Relaxed structures: InAs0.9375Sb0.0625/In0.1875Al0.8125As0.6875Sb0.3125 on GaSb(001)

Each layer is strained to the substrate's lattice, and an alloy is one quasirandom cell.

A superlattice of the two layers (Al20As41In28Sb7), relaxed in r2SCAN:
96
Lattice="8.6394 0 0 0 8.6394 0 0 0 35.3534" pbc="T T T"
In 0.006 0.01 0.702
In 4.324 0.018 0.678
In 0.033 4.322 0.763
In 4.296 4.311 0.775
As 2.173 0.007 2.232
As 6.476 0.005 2.227
As 2.163 4.32 2.314
As 6.484 4.323 2.26
In 2.174 2.143 3.796
In 6.471 2.157 3.775
In 2.166 6.503 3.8
In 6.479 6.49 3.782
As 4.327 2.156 5.333
As 8.637 2.155 5.285
As 4.327 6.487 5.333
As 8.638 6.489 5.322
In 8.638 0.024 6.832
In 0 4.299 6.825
In 4.323 0.002 6.874
In 4.321 4.322 6.866
As 2.14 0.022 8.38
As 6.501 0.022 8.379
As 2.141 4.298 8.383
As 6.5 4.298 8.382
In 2.067 6.483 9.873
In 6.571 6.485 9.868
In 2.151 2.156 9.959
In 6.486 2.154 9.955
As 4.322 2.139 11.49
As 8.634 2.152 11.506
Sb 4.323 6.496 11.494
As 8.634 6.487 11.504
In 8.622 4.317 13.033
In 8.636 0.003 13.064
In 4.331 4.227 13.083
In 4.318 0.088 13.153
As 2.133 0.018 14.649
As 2.153 4.301 14.551
As 6.479 4.299 14.607
As 6.5 0.018 14.656
In 2.147 2.208 16.143
In 2.178 6.433 16.107
In 6.453 6.458 16.147
In 6.482 2.179 16.188
As 0.014 6.348 17.64
As 4.292 2.176 17.712
As 0.016 2.28 17.687
As 4.294 6.465 17.716
Al 4.218 0.006 18.992
In 0.085 8.623 19.014
Al 0.012 4.323 19.09
Al 4.302 4.315 19.051
As 2.185 4.316 20.423
As 6.451 4.31 20.404
As 2.264 0.002 20.506
Sb 6.383 0.011 20.518
Al 2.204 2.178 21.794
Al 6.447 6.345 21.842
Al 2.203 6.461 21.771
Al 6.442 2.296 21.892
As 0.019 6.38 23.039
As 0.035 2.258 23.085
As 4.287 2.17 23.245
As 4.308 6.462 23.169
Al 0.098 4.34 24.452
Al 4.217 4.356 24.508
In 8.627 8.62 24.51
Al 4.321 8.59 24.57
As 2.143 4.44 25.845
Sb 6.487 4.331 25.933
As 2.235 8.522 25.944
As 6.398 8.602 26.019
In 2.192 2.199 27.276
Al 2.092 6.44 27.342
Al 6.444 2.063 27.37
Al 6.553 6.545 27.462
As 0.039 6.388 28.799
Sb 8.584 2.24 28.895
Sb 4.282 6.468 28.913
Sb 4.368 2.171 29.013
Al 0.002 4.442 30.4
In 0.111 8.525 30.372
Al 4.328 4.355 30.534
Al 4.192 8.612 30.48
As 2.136 4.352 31.814
As 6.514 4.372 31.831
Sb 6.419 8.616 31.919
As 2.224 8.625 31.963
Al 2.153 2.206 33.187
Al 6.504 2.295 33.243
Al 2.177 6.45 33.232
Al 6.479 6.369 33.318
As 0.023 2.196 34.528
As 4.313 2.217 34.503
As 0.029 6.457 34.55
As 4.305 6.436 34.563
